Relaxed crystal structures

Fe15Pd (Pm-3m), relaxed in r2SCAN:
{"group": "Pm-3m", "cell": {"a": 5.763}, "sites": [["Fe", "1a", 0, 0, 0], ["Fe", "3c", 0, 0.5, 0.5], ["Fe", "3d", 0.5, 0, 0], ["Fe", "8g", 0.2455, 0.2455, 0.2455], ["Pd", "1b", 0.5, 0.5, 0.5]]}

Fe2IrPd (R-3m), relaxed in r2SCAN:
{"group": "R-3m", "cell": {"a": 2.7, "c": 25.688}, "sites": [["Pd", "3a", 0, 0, 0], ["Ir", "3b", 0, 0, 0.5], ["Fe", "6c", 0, 0, 0.249]]}

FeOs (P-6m2), relaxed in r2SCAN:
{"group": "P-6m2", "cell": {"a": 2.709, "c": 4.102}, "sites": [["Fe", "1a", 0, 0, 0], ["Os", "1d", "1/3", "2/3", 0.5]]}

Fe5PdSb4 (Cm), relaxed in r2SCAN:
{"group": "Cm", "cell": {"a": 7.471, "b": 4.291, "c": 11.166, "beta": 90.11}, "sites": [["Fe", "2a", 0, 0, 0], ["Fe", "2a", 0.0012, 0, 0.2321], ["Fe", "2a", 0.0031, 0, 0.4657], ["Fe", "2a", 0.6659, 0, 0.1113], ["Fe", "2a", 0.9938, 0, 0.7638], ["Pd", "2a", 0.6699, 0, 0.5741], ["Sb", "2a", 0.3338, 0, 0.1047], ["Sb", "2a", 0.3362, 0, 0.6534], ["Sb", "2a", 0.6653, 0, 0.8768], ["Sb", "2a", 0.669, 0, 0.3427]]}

MnFe (Pm-3m), relaxed in r2SCAN:
{"group": "Pm-3m", "cell": {"a": 2.937}, "sites": [["Fe", "1a", 0, 0, 0], ["Mn", "1b", 0.5, 0.5, 0.5]]}

Mn3Fe4Pd (Fmmm), relaxed in r2SCAN:
{"group": "Fmmm", "cell": {"a": 5.962, "b": 8.397, "c": 8.57}, "sites": [["Mn", "4a", 0, 0, 0], ["Mn", "8e", 0.25, 0.25, 0], ["Fe", "8c", 0, 0.25, 0.25], ["Fe", "8d", 0.25, 0, 0.25], ["Pd", "4b", 0, 0, 0.5]]}

MnFe2Pd (Immm), relaxed in r2SCAN:
{"group": "Immm", "cell": {"a": 3.023, "b": 4.118, "c": 8.688}, "sites": [["Mn", "2a", 0, 0, 0], ["Fe", "4j", 0.5, 0, 0.2521], ["Pd", "2c", 0.5, 0.5, 0]]}

Mn3Fe4Pd (P4mm), relaxed in r2SCAN:
{"group": "P4mm", "cell": {"a": 4.238, "c": 5.917}, "sites": [["Pd", "1a", 0, 0, 0], ["Mn", "1b", 0.5, 0.5, 0.0029], ["Mn", "2c", 0.5, 0, 0.2672], ["Fe", "1a", 0, 0, 0.5193], ["Fe", "1b", 0.5, 0.5, 0.533], ["Fe", "2c", 0.5, 0, 0.7283]]}

FeRu (P-6m2), relaxed in r2SCAN:
{"group": "P-6m2", "cell": {"a": 2.709, "c": 4.053}, "sites": [["Fe", "1a", 0, 0, 0], ["Ru", "1d", "1/3", "2/3", 0.5]]}

Fe4Ru3Pd (P-6m2), relaxed in r2SCAN:
{"group": "P-6m2", "cell": {"a": 5.424, "c": 4.132}, "sites": [["Fe", "1a", 0, 0, 0], ["Fe", "3j", 0.5113, 0.4887, 0], ["Pd", "1d", "1/3", "2/3", 0.5], ["Ru", "3k", 0.8324, 0.1676, 0.5]]}

Re3Fe4Pd (P-6m2), relaxed in r2SCAN:
{"group": "P-6m2", "cell": {"a": 5.418, "c": 4.219}, "sites": [["Fe", "1a", 0, 0, 0], ["Fe", "3j", 0.5104, 0.4896, 0], ["Pd", "1d", "1/3", "2/3", 0.5], ["Re", "3k", 0.8326, 0.1674, 0.5]]}
